Relaxed surfaces of La2Ag5Al5 (Pmmm)

Miller indices refer to the conventional cell with roughly a = 4.5 Å, b = 5.6 Å, c = 9.7 Å. A slab's termination, or an adsorbate's site, needn't be the most stable one. Unless it was free, the lattice is the bulk crystal's, which may come from another functional.

A (001) slab (5 Ag, 5 Al and 2 La atoms), relaxed in RPBE with the first 6 atoms held:
12
Lattice="4.4999 0 0 0 5.6156 0 0 0 23.9153" pbc="T T F"
Al 2.25 2.808 6.6
La 0 0 6.656
Ag 0 2.808 8.215
Al 2.25 1.415 9.092
Al 2.25 4.201 9.092
Ag 0 0 9.758
Ag 2.25 0 11.556
La 0 2.808 11.558
Ag 0 0 13.847
Al 2.25 1.441 13.845
Al 2.25 4.174 13.845
Ag 0 2.808 14.721

A (001) slab with O added as an adsorbate (10 Ag, 10 Al, 4 La and 1 O atoms), relaxed in RPBE with the first 12 atoms held:
25
Lattice="4.4999 5.6156 0 -4.4999 5.6156 0 0 0 23.9153" pbc="T T F"
Ag 0 2.808 6.713
Ag 0 8.423 6.713
Ag 0 0 7.592
Al -2.25 4.172 7.587
Al 2.25 4.172 7.587
Ag 0 5.616 7.592
Al -2.25 7.059 7.587
Al 2.25 7.059 7.587
La 0 2.808 9.879
Ag -2.25 5.616 9.879
Ag 2.25 5.616 9.879
La 0 8.423 9.879
Ag 0.014 5.602 11.79
Ag 4.485 5.603 11.788
Al 2.25 4.149 12.183
Al -2.25 7.05 12.201
Al -2.251 4.194 12.378
Al 2.25 7.037 12.358
Ag 0.057 2.822 13.283
Ag -0.058 8.437 13.282
Al 2.248 8.359 14.826
Al 2.248 2.832 14.943
La -4.198 5.669 14.959
La -0.308 5.671 14.961
O -2.253 6.709 15.682

A (001) slab with O added as an adsorbate (10 Ag, 10 Al, 4 La and 1 O atoms), relaxed in RPBE with the first 12 atoms held:
25
Lattice="4.4999 5.6156 0 -4.4999 5.6156 0 0 0 23.9153" pbc="T T F"
Ag 0 2.808 6.713
Ag 0 8.423 6.713
Ag 0 0 7.592
Al -2.25 4.172 7.587
Al 2.25 4.172 7.587
Ag 0 5.616 7.592
Al -2.25 7.059 7.587
Al 2.25 7.059 7.587
La 0 2.808 9.879
Ag -2.25 5.616 9.879
Ag 2.25 5.616 9.879
La 0 8.423 9.879
Ag 0.001 5.616 11.82
Ag 4.499 5.616 11.82
Al -2.25 4.126 12.096
Al -2.25 7.105 12.096
Al 2.25 4.195 12.41
Al 2.25 7.036 12.41
Ag 0 2.808 13.309
Ag 0 8.423 13.309
Al -2.25 3.244 14.725
Al -2.25 7.987 14.725
La 0.353 5.616 15.106
La 4.147 5.616 15.106
O 2.25 5.616 16.108

A (001) slab (10 Ag, 10 Al and 4 La atoms), relaxed in RPBE with the first 12 atoms held:
24
Lattice="4.4999 5.6156 0 -4.4999 5.6156 0 0 0 23.9153" pbc="T T F"
Ag 0 2.808 6.713
Ag 0 8.423 6.713
Ag 0 0 7.592
Al -2.25 4.172 7.587
Al 2.25 4.172 7.587
Ag 0 5.616 7.592
Al -2.25 7.059 7.587
Al 2.25 7.059 7.587
La 0 2.808 9.879
Ag -2.25 5.616 9.879
Ag 2.25 5.616 9.879
La 0 8.423 9.879
Ag 0 5.615 11.685
Ag 4.5 5.614 11.684
Al -2.25 4.203 12.365
Al 2.25 4.203 12.364
Al -2.25 7.026 12.367
Al 2.25 7.027 12.364
Ag 0 2.807 13.213
Ag 0 8.423 13.214
La -4.492 5.615 14.795
La -0.013 5.614 14.796
Al -2.249 2.809 14.851
Al 2.249 2.807 14.851

A (011) slab (10 Ag, 10 Al and 4 La atoms), relaxed in RPBE with the first 10 atoms held:
24
Lattice="4.4999 0 0 0 11.4104 0 0 0 23.8575" pbc="T T F"
Al 2.25 7.027 10.245
Al 2.25 1.264 10.303
Al 2.25 4.145 10.274
Ag 2.25 9.851 10.274
Ag 0 2.702 11.09
Ag 0 8.302 11.149
Al 2.25 2.635 12.727
La 0 5.527 12.718
Al 2.25 8.419 12.708
La 0 11.233 12.718
Al 2.25 5.557 7.823
La 0 2.871 7.943
La 0 8.449 7.937
Al 2.25 11.175 7.86
Ag 0 0.031 9.342
Ag 0 5.638 9.465
Ag 0 2.757 14.458
Ag 0 8.281 14.726
Al 2.25 4.17 14.996
Al 2.25 6.879 15.043
Al 2.25 9.789 15.015
Ag 2.25 1.119 15.074
Ag 0 5.477 15.862
Ag 0 10.979 15.913
